Relaxed structures from a DFT study of Cl2 adsorbed on bare monoclinic ZrO2(-111)

They can include metastable forms and reference structures, such as a clean host or a free molecule. Learned potentials proposed many of the starting structures, and made any amorphous part.

A slab (Cl2O72Zr36), relaxed in r2SCAN+rVV10 with the first 36 atoms held:
110
Lattice="11.9703 0 0 -4.9808 11.1149 0 0 0 26" pbc="T T F"
O 8.003 3.232 5
O 2.352 6.937 5
O -3.298 10.642 5
O 10.682 0.442 5.446
O 5.032 4.147 5.446
O -0.619 7.852 5.446
O 4.436 0.532 5.537
O -1.214 4.237 5.537
O 5.106 7.942 5.537
O 8.232 0.659 5.926
Zr 9.528 2.347 5.899
O 2.582 4.364 5.926
Zr 3.877 6.052 5.899
O -3.069 8.069 5.926
Zr -1.773 9.757 5.899
O 1.8 2.027 6.142
O 8.12 5.732 6.142
O 2.47 9.437 6.142
Zr 3.832 2.599 6.155
Zr -1.819 6.304 6.155
Zr 4.501 10.009 6.155
Zr 6.307 0.128 6.431
Zr 0.589 0.353 6.428
Zr 0.657 3.833 6.431
Zr 6.909 4.058 6.428
Zr 6.976 7.538 6.431
Zr 1.258 7.763 6.428
O 5.876 2.143 6.948
O 0.226 5.848 6.948
O 6.546 9.553 6.948
O -0.562 2.257 7.149
O 5.758 5.962 7.149
O 0.108 9.667 7.149
O 8.593 3.098 7.498
O 2.943 6.803 7.498
O -2.708 10.508 7.498
O 3.772 2.958 8.134
O -1.875 6.657 8.139
O 4.446 10.37 8.139
O 6.693 0.211 8.51
O 1.04 3.921 8.51
O 7.365 7.623 8.511
O 0.241 0.303 8.738
O 6.561 4.009 8.736
O 0.913 7.715 8.738
Zr 5.54 2.069 9.05
Zr -0.109 5.773 9.049
Zr 6.212 9.477 9.048
O 4.252 0.471 9.206
O -1.4 4.177 9.213
O 4.92 7.883 9.193
Zr -0.276 2.291 9.29
Zr 6.043 5.994 9.29
Zr 0.392 9.7 9.29
Zr 8.616 3.601 9.521
Zr 2.969 7.318 9.516
Zr -2.683 11.019 9.517
O 9.744 1.719 9.609
O 4.091 5.431 9.609
O -1.564 9.13 9.598
Zr 8.448 0.128 9.76
Zr 2.798 3.832 9.755
Zr -2.85 7.536 9.757
O 1.776 1.893 10.072
O 8.104 5.588 10.077
O 2.452 9.307 10.077
O 7.296 1.979 10.284
O 1.647 5.686 10.296
O -4.003 9.389 10.298
O 4.544 2.941 10.655
O -1.079 6.655 10.67
O 5.236 10.344 10.67
O -0.252 2.801 11.316
O 6.076 6.531 11.304
O 0.408 10.188 11.313
O 8.915 3.621 11.681
O 3.255 7.35 11.653
O -2.395 11.05 11.656
O 8.127 0.067 11.87
O 2.464 3.761 11.862
O -3.184 7.463 11.856
Zr 1.435 1.841 12.383
Zr 7.669 2.072 12.386
Zr 7.755 5.545 12.373
Zr 2.043 5.78 12.374
Zr 2.102 9.258 12.383
Zr -3.609 9.474 12.377
Zr 4.501 3.301 12.643
O 6.513 3.886 12.565
O 0.229 0.162 12.669
Zr -1.138 7.015 12.652
O 0.9 7.583 12.683
Zr 5.197 10.683 12.651
O 5.733 1.537 12.803
Zr -1.163 3.579 12.911
O 0.116 5.25 12.88
Zr 5.134 7.247 12.909
O 6.44 8.938 12.898
Zr -0.52 10.968 12.906
O 9.616 1.634 13.302
O 3.904 5.378 13.272
O -1.744 9.071 13.274
O 3.304 1.748 13.368
O -2.333 5.468 13.356
O 3.984 9.151 13.361
O 0.35 2.679 13.812
O 6.658 6.351 13.804
O 1.016 10.102 13.806
Cl 8.075 2.285 15.023
Cl 6.403 2.957 16.043

A slab (Cl2O72Zr36), relaxed in r2SCAN+rVV10 with the first 36 atoms held:
110
Lattice="11.9703 0 0 -4.9808 11.1149 0 0 0 26" pbc="T T F"
O 8.003 3.232 5
O 2.352 6.937 5
O -3.298 10.642 5
O 10.682 0.442 5.446
O 5.032 4.147 5.446
O -0.619 7.852 5.446
O 4.436 0.532 5.537
O -1.214 4.237 5.537
O 5.106 7.942 5.537
O 8.232 0.659 5.926
Zr 9.528 2.347 5.899
O 2.582 4.364 5.926
Zr 3.877 6.052 5.899
O -3.069 8.069 5.926
Zr -1.773 9.757 5.899
O 1.8 2.027 6.142
O 8.12 5.732 6.142
O 2.47 9.437 6.142
Zr 3.832 2.599 6.155
Zr -1.819 6.304 6.155
Zr 4.501 10.009 6.155
Zr 6.307 0.128 6.431
Zr 0.589 0.353 6.428
Zr 0.657 3.833 6.431
Zr 6.909 4.058 6.428
Zr 6.976 7.538 6.431
Zr 1.258 7.763 6.428
O 5.876 2.143 6.948
O 0.226 5.848 6.948
O 6.546 9.553 6.948
O -0.562 2.257 7.149
O 5.758 5.962 7.149
O 0.108 9.667 7.149
O 8.593 3.098 7.498
O 2.943 6.803 7.498
O -2.708 10.508 7.498
O 3.775 2.953 8.139
O -1.874 6.665 8.139
O 4.442 10.368 8.134
O 6.691 0.216 8.51
O 1.046 3.918 8.511
O 7.363 7.622 8.51
O 0.241 0.304 8.737
O 6.564 4.01 8.738
O 0.911 7.713 8.737
Zr 5.542 2.068 9.049
Zr -0.107 5.772 9.047
Zr 6.21 9.479 9.05
O 4.25 0.472 9.212
O -1.4 4.178 9.192
O 4.921 7.881 9.204
Zr -0.277 2.289 9.291
Zr 6.043 5.996 9.29
Zr 0.393 9.701 9.291
Zr 8.62 3.613 9.516
Zr 2.967 7.315 9.517
Zr -2.685 11.012 9.521
O 9.742 1.725 9.61
O 4.087 5.426 9.599
O -1.557 9.129 9.609
Zr 8.449 0.128 9.755
Zr 2.8 3.832 9.756
Zr -2.853 7.538 9.76
O 1.784 1.884 10.077
O 8.103 5.603 10.076
O 2.446 9.303 10.072
O 7.298 1.982 10.296
O 1.647 5.685 10.297
O -4.005 9.389 10.285
O 4.571 2.95 10.67
O -1.084 6.638 10.67
O 5.213 10.349 10.655
O -0.243 2.829 11.303
O 6.061 6.488 11.313
O 0.418 10.213 11.316
O 8.906 3.646 11.653
O 3.256 7.346 11.656
O -2.385 11.032 11.681
O 8.114 0.057 11.861
O 2.467 3.759 11.856
O -3.173 7.477 11.87
Zr 1.436 1.84 12.372
Zr 7.694 2.076 12.374
Zr 7.753 5.554 12.383
Zr 2.043 5.77 12.377
Zr 2.105 9.252 12.383
Zr -3.632 9.482 12.387
O 0.192 0.183 12.558
Zr 5.171 10.713 12.643
Zr 4.512 3.312 12.651
O 6.55 3.879 12.68
Zr -1.122 6.978 12.651
O 0.899 7.573 12.668
O 6.405 8.95 12.811
O 5.767 1.546 12.881
Zr -1.185 3.543 12.909
O 0.121 5.234 12.899
Zr 5.131 7.264 12.906
Zr -0.493 10.991 12.911
O 9.556 1.673 13.272
O 3.907 5.367 13.274
O -1.684 9.044 13.302
O 3.318 1.765 13.356
O -2.335 5.447 13.361
O 3.974 9.159 13.367
O 0.338 2.646 13.803
O 6.666 6.396 13.806
O 1.02 10.089 13.811
Cl -3.207 9.729 15.017
Cl 7.103 10.434 16.04

A slab (Cl2O72Zr36), relaxed in r2SCAN+rVV10 with the first 36 atoms held:
110
Lattice="11.9703 0 0 -4.9808 11.1149 0 0 0 26" pbc="T T F"
O 8.003 3.232 5
O 2.352 6.937 5
O -3.298 10.642 5
O 10.682 0.442 5.446
O 5.032 4.147 5.446
O -0.619 7.852 5.446
O 4.436 0.532 5.537
O -1.214 4.237 5.537
O 5.106 7.942 5.537
O 8.232 0.659 5.926
Zr 9.528 2.347 5.899
O 2.582 4.364 5.926
Zr 3.877 6.052 5.899
O -3.069 8.069 5.926
Zr -1.773 9.757 5.899
O 1.8 2.027 6.142
O 8.12 5.732 6.142
O 2.47 9.437 6.142
Zr 3.832 2.599 6.155
Zr -1.819 6.304 6.155
Zr 4.501 10.009 6.155
Zr 6.307 0.128 6.431
Zr 0.589 0.353 6.428
Zr 0.657 3.833 6.431
Zr 6.909 4.058 6.428
Zr 6.976 7.538 6.431
Zr 1.258 7.763 6.428
O 5.876 2.143 6.948
O 0.226 5.848 6.948
O 6.546 9.553 6.948
O -0.562 2.257 7.149
O 5.758 5.962 7.149
O 0.108 9.667 7.149
O 8.593 3.098 7.498
O 2.943 6.803 7.498
O -2.708 10.508 7.498
O 3.781 2.965 8.137
O -1.871 6.677 8.136
O 4.447 10.375 8.138
O 6.697 0.219 8.509
O 1.044 3.921 8.508
O 7.365 7.628 8.511
O 0.241 0.307 8.737
O 6.561 4.009 8.741
O 0.911 7.716 8.74
Zr 6.211 9.48 9.048
Zr 5.545 2.069 9.051
Zr -0.114 5.778 9.055
O 4.244 0.477 9.17
O -1.405 4.178 9.174
O 4.918 7.885 9.188
Zr -0.277 2.3 9.287
Zr 6.045 6.001 9.29
Zr 0.389 9.706 9.289
Zr 8.619 3.615 9.52
Zr 2.969 7.311 9.514
Zr -2.683 11.028 9.512
O 9.745 1.726 9.619
O 4.097 5.428 9.613
O -1.55 9.137 9.633
Zr 8.453 0.136 9.755
Zr 2.802 3.832 9.751
Zr -2.847 7.534 9.762
O 1.775 1.899 10.066
O 8.1 5.602 10.067
O 2.452 9.306 10.067
O 7.299 1.981 10.3
O 1.657 5.677 10.281
O -4.002 9.395 10.291
O 4.563 2.925 10.677
O -1.12 6.607 10.673
O 5.228 10.346 10.671
O -0.237 2.867 11.302
O 6.084 6.538 11.305
O 0.456 10.319 11.288
O -2.388 11.075 11.648
O 8.91 3.653 11.658
O 3.287 7.359 11.654
O 8.117 0.058 11.862
O 2.468 3.771 11.853
O -3.183 7.476 11.867
Zr 2.129 9.242 12.318
Zr 1.433 1.864 12.368
Zr 7.69 2.074 12.381
Zr 7.769 5.557 12.372
Zr 2.035 5.778 12.357
O 0.874 7.606 12.357
Zr -3.625 9.493 12.363
O 0.215 0.191 12.614
O 6.542 3.878 12.631
Zr 4.518 3.313 12.657
Zr -1.128 7.043 12.669
Zr 5.178 10.723 12.653
Zr -1.176 3.587 12.913
Zr 5.146 7.264 12.913
O 6.433 8.968 12.917
Zr -0.535 10.979 12.878
O 5.784 1.529 12.956
O 0.141 5.296 12.955
O -1.756 9.117 13.232
O 9.565 1.677 13.263
O 3.314 1.76 13.345
O 3.917 5.372 13.256
O -2.326 5.466 13.345
O 3.97 9.168 13.353
O 0.34 2.676 13.798
O 6.667 6.365 13.802
O 0.941 9.943 13.806
Cl 0.349 8.097 15.274
Cl -0.129 6.513 16.514

A slab (Cl2O72Zr36), relaxed in r2SCAN+rVV10 with the first 36 atoms held:
110
Lattice="11.9703 0 0 -4.9808 11.1149 0 0 0 26" pbc="T T F"
O 8.003 3.232 5
O 2.352 6.937 5
O -3.298 10.642 5
O 10.682 0.442 5.446
O 5.032 4.147 5.446
O -0.619 7.852 5.446
O 4.436 0.532 5.537
O -1.214 4.237 5.537
O 5.106 7.942 5.537
O 8.232 0.659 5.926
Zr 9.528 2.347 5.899
O 2.582 4.364 5.926
Zr 3.877 6.052 5.899
O -3.069 8.069 5.926
Zr -1.773 9.757 5.899
O 1.8 2.027 6.142
O 8.12 5.732 6.142
O 2.47 9.437 6.142
Zr 3.832 2.599 6.155
Zr -1.819 6.304 6.155
Zr 4.501 10.009 6.155
Zr 6.307 0.128 6.431
Zr 0.589 0.353 6.428
Zr 0.657 3.833 6.431
Zr 6.909 4.058 6.428
Zr 6.976 7.538 6.431
Zr 1.258 7.763 6.428
O 5.876 2.143 6.948
O 0.226 5.848 6.948
O 6.546 9.553 6.948
O -0.562 2.257 7.149
O 5.758 5.962 7.149
O 0.108 9.667 7.149
O 8.593 3.098 7.498
O 2.943 6.803 7.498
O -2.708 10.508 7.498
O 3.773 2.96 8.14
O -1.875 6.66 8.138
O 4.447 10.371 8.137
O 6.693 0.215 8.511
O 1.048 3.921 8.513
O 7.362 7.624 8.509
O 0.245 0.307 8.741
O 6.561 4.009 8.737
O 0.911 7.71 8.741
Zr -0.107 5.771 9.05
Zr 6.21 9.479 9.048
Zr 5.538 2.07 9.052
O 4.25 0.47 9.198
O -1.401 4.179 9.196
O 4.918 7.885 9.196
Zr -0.275 2.296 9.29
Zr 6.042 5.997 9.289
Zr 0.391 9.7 9.288
Zr 8.617 3.611 9.517
Zr 2.967 7.314 9.518
Zr -2.683 11.019 9.518
O 9.744 1.724 9.609
O 4.09 5.428 9.611
O -1.563 9.129 9.6
Zr 8.449 0.129 9.753
Zr 2.81 3.827 9.774
Zr -2.852 7.535 9.754
O 1.781 1.898 10.085
O 8.095 5.598 10.072
O 2.45 9.304 10.066
O 7.3 1.981 10.293
O 1.645 5.678 10.308
O -4.008 9.384 10.294
O 4.561 2.928 10.668
O -1.09 6.643 10.67
O 5.232 10.35 10.67
O -0.247 2.825 11.307
O 6.066 6.526 11.307
O 0.413 10.206 11.309
O -2.4 11.034 11.644
O 8.907 3.643 11.656
O 3.252 7.352 11.656
O 8.113 0.059 11.855
O 2.5 3.774 11.9
O -3.188 7.466 11.858
Zr 1.432 1.844 12.377
Zr 7.688 2.071 12.371
Zr 7.743 5.551 12.376
Zr 2.013 5.79 12.384
Zr 2.105 9.259 12.373
Zr -3.616 9.479 12.372
O 0.221 0.179 12.642
O 6.536 3.872 12.63
O 0.881 7.587 12.65
Zr 5.178 10.727 12.65
Zr 4.523 3.249 12.685
Zr -1.152 7.008 12.652
O 5.76 1.528 12.873
Zr -1.189 3.557 12.909
O 0.104 5.252 12.898
Zr 5.139 7.294 12.905
O 6.435 8.969 12.906
Zr -0.526 10.939 12.914
O 3.306 1.694 13.339
O 9.559 1.668 13.267
O 3.882 5.47 13.34
O -1.747 9.072 13.276
O -2.348 5.459 13.358
O 3.981 9.178 13.355
O 0.338 2.67 13.803
O 6.651 6.378 13.8
O 1.014 10.073 13.805
Cl 4.402 4.169 15.252
Cl 4.937 2.739 16.647

A slab (Cl2O72Zr36), relaxed in r2SCAN+rVV10 with the first 36 atoms held:
110
Lattice="11.9703 0 0 -4.9808 11.1149 0 0 0 26" pbc="T T F"
O 8.003 3.232 5
O 2.352 6.937 5
O -3.298 10.642 5
O 10.682 0.442 5.446
O 5.032 4.147 5.446
O -0.619 7.852 5.446
O 4.436 0.532 5.537
O -1.214 4.237 5.537
O 5.106 7.942 5.537
O 8.232 0.659 5.926
Zr 9.528 2.347 5.899
O 2.582 4.364 5.926
Zr 3.877 6.052 5.899
O -3.069 8.069 5.926
Zr -1.773 9.757 5.899
O 1.8 2.027 6.142
O 8.12 5.732 6.142
O 2.47 9.437 6.142
Zr 3.832 2.599 6.155
Zr -1.819 6.304 6.155
Zr 4.501 10.009 6.155
Zr 6.307 0.128 6.431
Zr 0.589 0.353 6.428
Zr 0.657 3.833 6.431
Zr 6.909 4.058 6.428
Zr 6.976 7.538 6.431
Zr 1.258 7.763 6.428
O 5.876 2.143 6.948
O 0.226 5.848 6.948
O 6.546 9.553 6.948
O -0.562 2.257 7.149
O 5.758 5.962 7.149
O 0.108 9.667 7.149
O 8.593 3.098 7.498
O 2.943 6.803 7.498
O -2.708 10.508 7.498
O 3.768 2.959 8.139
O -1.878 6.658 8.129
O 4.446 10.37 8.14
O 6.7 0.216 8.513
O 1.044 3.908 8.518
O 7.358 7.632 8.507
O 0.251 0.314 8.728
O 6.556 4.011 8.736
O 0.912 7.716 8.747
Zr 5.538 2.074 9.043
Zr 6.205 9.478 9.046
Zr -0.089 5.772 9.058
O 4.255 0.466 9.184
O -1.388 4.168 9.226
O 4.915 7.89 9.212
Zr -0.292 2.292 9.294
Zr 6.039 6.016 9.31
Zr 0.408 9.702 9.303
Zr 8.605 3.616 9.499
Zr 2.954 7.301 9.543
Zr -2.669 10.997 9.481
O 9.731 1.73 9.586
O 4.097 5.428 9.597
O -1.548 9.129 9.616
Zr -2.859 7.531 9.74
Zr 8.448 0.129 9.763
Zr 2.799 3.871 9.773
O 1.79 1.88 10.077
O 8.083 5.603 10.067
O 2.471 9.301 10.084
O 7.299 1.991 10.301
O 1.654 5.68 10.305
O -3.998 9.4 10.29
O -1.147 6.605 10.629
O 4.549 2.923 10.658
O 5.277 10.403 10.66
O 6.066 6.563 11.328
O 0.467 10.275 11.308
O -0.259 2.702 11.377
O 8.954 3.645 11.624
O -2.384 11.061 11.622
O 3.268 7.327 11.678
O 8.147 0.077 11.867
O 2.421 3.737 11.874
O -3.18 7.479 11.852
Zr 1.572 1.758 12.226
Zr 7.7 2.062 12.382
Zr 7.703 5.596 12.386
O 0.812 7.596 12.37
Zr 2.127 9.211 12.402
Zr -3.609 9.479 12.374
Zr 2.063 5.776 12.518
Zr 4.55 3.285 12.631
O 6.589 3.865 12.599
Zr -1.14 7.016 12.595
Zr 5.229 10.747 12.635
O 0.287 0.235 12.761
Zr -1.297 3.618 12.824
O 0.064 5.217 12.785
O 6.46 8.978 12.879
Zr -0.475 10.939 12.922
O 5.819 1.526 12.96
O 4.114 5.24 13.034
Zr 5.073 7.268 12.975
O -1.733 9.089 13.247
O 3.324 1.701 13.332
O 9.604 1.746 13.297
O -2.361 5.442 13.336
O 4.049 9.239 13.288
O 6.656 6.4 13.828
O 1.012 10.018 13.819
O 0.474 2.744 13.957
Cl 2.652 7.036 14.714
Cl 1.419 3.786 14.884

A slab (Cl2O72Zr36), relaxed in r2SCAN+rVV10 with the first 36 atoms held:
110
Lattice="11.9703 0 0 -4.9808 11.1149 0 0 0 26" pbc="T T F"
O 8.003 3.232 5
O 2.352 6.937 5
O -3.298 10.642 5
O 10.682 0.442 5.446
O 5.032 4.147 5.446
O -0.619 7.852 5.446
O 4.436 0.532 5.537
O -1.214 4.237 5.537
O 5.106 7.942 5.537
O 8.232 0.659 5.926
Zr 9.528 2.347 5.899
O 2.582 4.364 5.926
Zr 3.877 6.052 5.899
O -3.069 8.069 5.926
Zr -1.773 9.757 5.899
O 1.8 2.027 6.142
O 8.12 5.732 6.142
O 2.47 9.437 6.142
Zr 3.832 2.599 6.155
Zr -1.819 6.304 6.155
Zr 4.501 10.009 6.155
Zr 6.307 0.128 6.431
Zr 0.589 0.353 6.428
Zr 0.657 3.833 6.431
Zr 6.909 4.058 6.428
Zr 6.976 7.538 6.431
Zr 1.258 7.763 6.428
O 5.876 2.143 6.948
O 0.226 5.848 6.948
O 6.546 9.553 6.948
O -0.562 2.257 7.149
O 5.758 5.962 7.149
O 0.108 9.667 7.149
O 8.593 3.098 7.498
O 2.943 6.803 7.498
O -2.708 10.508 7.498
O 3.774 2.973 8.14
O -1.874 6.675 8.128
O 4.447 10.364 8.137
O 6.697 0.221 8.508
O 1.05 3.917 8.513
O 7.36 7.623 8.513
O 0.25 0.312 8.736
O 6.564 4.02 8.738
O 0.904 7.714 8.737
Zr 5.535 2.078 9.043
Zr 6.213 9.48 9.046
Zr -0.095 5.77 9.056
O 4.248 0.475 9.173
O -1.397 4.169 9.165
O 4.921 7.883 9.226
Zr -0.273 2.296 9.289
Zr 6.026 6.015 9.319
Zr 0.405 9.708 9.299
Zr 8.628 3.592 9.483
Zr 2.943 7.307 9.518
Zr -2.677 11.032 9.519
O 9.743 1.723 9.601
O 4.096 5.435 9.61
O -1.542 9.134 9.639
Zr -2.84 7.554 9.732
Zr 8.443 0.124 9.756
Zr 2.791 3.853 9.784
O 1.788 1.902 10.085
O 8.096 5.591 10.072
O 2.458 9.302 10.062
O 7.304 1.991 10.29
O 1.655 5.689 10.299
O -3.998 9.397 10.29
O -1.161 6.568 10.639
O 4.562 2.939 10.664
O 5.255 10.374 10.657
O -0.237 2.832 11.308
O 0.465 10.334 11.289
O 6.108 6.532 11.383
O 8.943 3.665 11.621
O 3.306 7.351 11.653
O -2.387 11.058 11.652
O 8.121 0.07 11.849
O -3.183 7.458 11.845
O 2.454 3.788 11.894
Zr 7.872 5.475 12.227
O 0.812 7.635 12.239
Zr 1.465 1.854 12.374
Zr 7.708 2.068 12.367
Zr 2.084 9.255 12.398
Zr -3.618 9.466 12.371
Zr 2.057 5.806 12.482
Zr 4.556 3.31 12.637
O 6.61 3.905 12.621
Zr -1.125 7.045 12.604
Zr 5.213 10.748 12.626
O 0.247 0.165 12.666
O 5.816 1.554 12.94
Zr -1.146 3.575 12.919
O 0.128 5.307 12.939
Zr 4.989 7.303 12.897
O 6.453 8.895 12.915
Zr -0.514 10.993 12.889
O 4.137 5.296 13.077
O 9.585 1.692 13.247
O -1.735 9.072 13.238
O 3.333 1.751 13.343
O -2.344 5.45 13.331
O 4.028 9.23 13.267
O 0.364 2.68 13.805
O 0.966 10.037 13.801
O 6.752 6.391 13.935
Cl 2.569 7.078 14.666
Cl 6.632 5.454 15.323
